Relaxed point defects in Fe3AlSi2 (P4/mmm)

Each is one defect in a periodic cell, named by the atoms that it adds and removes. Nearby atoms may have rearranged, and its site needn't be the most stable one. Unless it was free, the lattice is the bulk crystal's, which may come from another functional.

One interstitial C atom (Al10CFe30Si20), relaxed in r2SCAN with the lattice free:
61
Lattice="-8.2902 -2.7634 0 5.5268 -2.7634 -8.4115 22.1073 -11.0536 -16.823" pbc="T T T"
Fe 19.326 -13.795 -22.511
Fe 22.13 -13.796 -22.511
Al 20.72 -12.436 -21.03
Al 23.498 -12.432 -21.035
Fe 16.602 -13.836 -19.555
Fe 22.089 -11.072 -19.555
Fe 19.346 -11.052 -19.523
Si 15.201 -12.434 -18.584
Si 12.422 -12.436 -18.27
Si 17.98 -12.432 -18.27
Si 17.973 -9.666 -18.239
C 15.201 -12.434 -16.827
Fe 19.346 -11.052 -16.827
Fe 11.069 -11.047 -16.827
Fe 13.795 -11.023 -16.827
Fe 16.612 -11.029 -16.827
Fe 16.588 -8.303 -16.827
Si 12.422 -12.436 -15.384
Si 9.674 -9.671 -15.434
Si 12.433 -9.662 -15.415
Si 15.199 -9.655 -15.384
Si 17.973 -9.666 -15.415
Fe 8.296 -11.055 -14.142
Fe 11.058 -11.049 -14.142
Fe 8.289 -8.293 -14.142
Fe 11.052 -8.286 -14.142
Fe 13.819 -8.289 -14.131
Al 9.674 -9.671 -12.691
Al 6.913 -9.678 -12.624
Al 12.435 -9.663 -12.624
Al 9.667 -6.91 -12.624
Al 12.445 -6.905 -12.618
Fe 2.769 -8.292 -11.1
Fe 5.532 -8.285 -11.1
Fe 8.272 -8.269 -11.143
Fe 11.076 -8.269 -11.143
Fe 8.292 -5.526 -11.111
Si 9.672 -6.892 -9.858
Si 6.913 -4.159 -9.858
Si 1.388 -6.916 -9.827
Si 4.147 -6.907 -9.808
Si 6.906 -6.899 -9.827
Fe 0.026 -5.555 -8.415
Fe 2.751 -5.531 -8.415
Fe 5.523 -5.512 -8.415
Fe 8.292 -5.526 -8.415
Fe 5.5 -2.786 -8.415
Si 1.388 -6.916 -7.004
Si 6.913 -4.159 -6.973
Si 1.399 -4.142 -6.973
Si 4.139 -4.149 -7.003
Si -1.38 -4.144 -6.659
Fe 0.022 -5.546 -5.688
Fe 2.765 -2.762 -5.719
Fe 5.508 -2.782 -5.688
Al -4.141 -4.151 -4.207
Al 1.381 -4.137 -4.207
Al -1.38 -4.144 -4.14
Fe -2.764 -2.766 -2.688
Fe -0.002 -2.759 -2.688
Si -1.388 -1.385 -1.416
